Relaxed surfaces of AcInPt (P-62m)

Miller indices refer to the conventional cell with roughly a = 8.0 Å, c = 4.3 Å. A slab's termination, or an adsorbate's site, needn't be the most stable one. Unless it was free, the lattice is the bulk crystal's, which may come from another functional.

A (11-21) slab (9 Ac, 9 In and 9 Pt atoms), relaxed in RPBE with the first 9 atoms held:
27
Lattice="9.1059 0 0 -1.4103 8.996 0 0 0 23.229" pbc="T T F"
In 2.302 2.69 10.848
Pt 4.19 4.898 10.907
Ac 0.042 0.049 11.413
In 6.92 5.535 11.674
In 4.397 7.694 11.674
Ac 5.642 2.186 12.128
Ac 1.286 5.913 12.128
Pt 3.143 0.125 12.381
Pt -0.363 3.124 12.381
In 0.179 0.209 7.877
Pt 1.939 2.267 8.23
In 4.732 3.075 8.543
In 2.305 5.151 8.543
Ac 5.669 6.627 8.608
Ac 8.308 3.453 9.171
Ac 2.124 8.743 9.171
Pt 6.666 0.579 9.47
Pt -0.461 6.676 9.47
Pt 6.288 7.35 13.82
In 4.353 5.089 13.94
Ac 2.118 2.475 14.303
In 7.893 1.051 14.772
In -0.184 7.96 14.772
Pt 5.345 2.467 15.004
Ac 7.654 4.611 14.977
Pt 1.61 5.663 15.004
Ac 3.37 8.276 14.977

A (11-21) slab (9 Ac, 9 In and 9 Pt atoms), relaxed in RPBE with the first 14 atoms held:
27
Lattice="9.1059 0 0 -1.4103 8.996 0 0 0 23.229" pbc="T T F"
In 0.179 0.209 6.627
Pt 1.939 2.267 6.98
In 4.732 3.075 7.293
In 2.305 5.151 7.293
Ac 5.669 6.627 7.358
Ac 8.308 3.453 7.921
Ac 2.124 8.743 7.921
Pt 6.666 0.579 8.22
Pt -0.461 6.676 8.22
In 2.302 2.69 9.598
Pt 4.19 4.898 9.657
Ac 0.042 0.049 10.163
In 6.92 5.535 10.424
In 4.397 7.694 10.424
Ac 5.618 2.195 10.743
Ac 1.298 5.89 10.743
Pt 3.161 0.112 11.096
Pt -0.379 3.141 11.096
Pt 6.283 7.345 12.561
In 4.346 5.08 12.655
Ac 2.116 2.473 13.019
In 7.868 1.057 13.464
In -0.175 7.937 13.464
Pt 5.338 2.461 13.659
Ac 7.653 4.603 13.692
Pt 1.604 5.655 13.659
Ac 3.362 8.274 13.692

A (11-21) slab with H added as an adsorbate (9 Ac, 1 H, 9 In and 9 Pt atoms), relaxed in RPBE with the first 16 atoms held:
28
Lattice="9.1059 0 0 -1.4103 8.996 0 0 0 23.229" pbc="T T F"
Pt 5.345 2.467 6.975
Ac 7.654 4.611 7.002
Pt 1.61 5.663 6.975
Ac 3.37 8.276 7.002
In 7.893 1.051 7.207
In -0.184 7.96 7.207
Ac 2.118 2.475 7.676
In 4.353 5.089 8.039
Pt 6.288 7.35 8.159
Pt 3.143 0.125 9.598
Pt -0.363 3.124 9.598
Ac 5.642 2.186 9.851
Ac 1.286 5.913 9.851
In 6.92 5.535 10.305
In 4.397 7.694 10.305
Ac 0.042 0.049 10.566
In 2.378 2.714 10.964
Pt 4.185 4.958 11.073
Pt 6.71 0.612 12.459
Pt -0.364 6.649 12.477
Ac 8.327 3.471 12.764
Ac 2.174 8.761 12.831
In 2.22 5.212 13.344
In 4.714 3.157 13.39
Ac 5.68 6.687 13.41
Pt 1.984 2.323 13.621
In 0.232 0.276 14.08
H 3.256 6.854 14.173

A (11-21) slab with H added as an adsorbate (9 Ac, 1 H, 9 In and 9 Pt atoms), relaxed in RPBE with the first 14 atoms held:
28
Lattice="9.1059 0 0 -1.4103 8.996 0 0 0 23.229" pbc="T T F"
In 0.179 0.209 6.627
Pt 1.939 2.267 6.98
In 4.732 3.075 7.293
In 2.305 5.151 7.293
Ac 5.669 6.627 7.358
Ac 8.308 3.453 7.921
Ac 2.124 8.743 7.921
Pt 6.666 0.579 8.22
Pt -0.461 6.676 8.22
In 2.302 2.69 9.598
Pt 4.19 4.898 9.657
Ac 0.042 0.049 10.163
In 6.92 5.535 10.424
In 4.397 7.694 10.424
Ac 1.305 5.875 10.74
Ac 5.625 2.21 10.753
Pt 3.149 0.103 11.092
Pt -0.384 3.133 11.066
Pt 6.278 7.354 12.558
In 4.378 5.053 12.667
Ac 2.13 2.456 13.07
In 7.824 1.09 13.392
In -0.179 7.894 13.417
Pt 1.626 5.608 13.644
Pt 5.231 2.449 13.749
Ac 7.63 4.574 13.7
Ac 3.336 8.262 13.724
H 4.093 1.596 14.793
